Relaxed structures: CdCl2 on ZrSeS

In the stack, the two sheets are strained by up to about 3% to share a cell.

The stack (Cd7Cl14S7Se7Zr7), relaxed in r2SCAN+rVV10:
42
Lattice="10.0071 0 0 -5.0036 8.6664 0 0 0 23.2477" pbc="T T F"
Se 2.144 0.412 7.022
Se 8.578 1.649 7.022
Se 5.004 2.889 7.024
Se 1.431 4.126 7.022
Se -2.147 5.365 7.022
Se 4.29 6.605 7.021
Se 0.714 7.843 7.022
Zr 0 -0.001 8.624
Zr 6.433 1.237 8.622
Zr 2.86 2.476 8.621
Zr -0.716 3.711 8.619
Zr 5.72 4.953 8.622
Zr 2.147 6.192 8.619
Zr -1.432 7.431 8.621
S 4.285 0.824 9.989
S 0.721 2.063 9.983
S 7.151 3.297 9.987
S 3.575 4.547 9.982
S -0.003 5.776 9.966
S -3.576 7.013 9.991
S 2.857 8.256 9.988
Cl 6.032 0.996 13.316
Cl -0.415 2.235 13.323
Cl 3.166 3.461 13.323
Cl 6.742 4.717 13.317
Cl 0.315 5.95 13.34
Cl 3.889 7.18 13.318
Cl -2.548 8.427 13.314
Cd 0.311 0.169 14.792
Cd 3.884 1.406 14.794
Cd 7.457 2.647 14.796
Cd 1.026 3.882 14.801
Cd 4.599 5.122 14.792
Cd -1.838 6.362 14.797
Cd 1.743 7.602 14.797
Cl 8.175 0.58 16.27
Cl 1.737 1.821 16.27
Cl 5.313 3.059 16.266
Cl -1.121 4.297 16.272
Cl 2.457 5.535 16.271
Cl 6.029 6.774 16.271
Cl -0.404 8.013 16.268
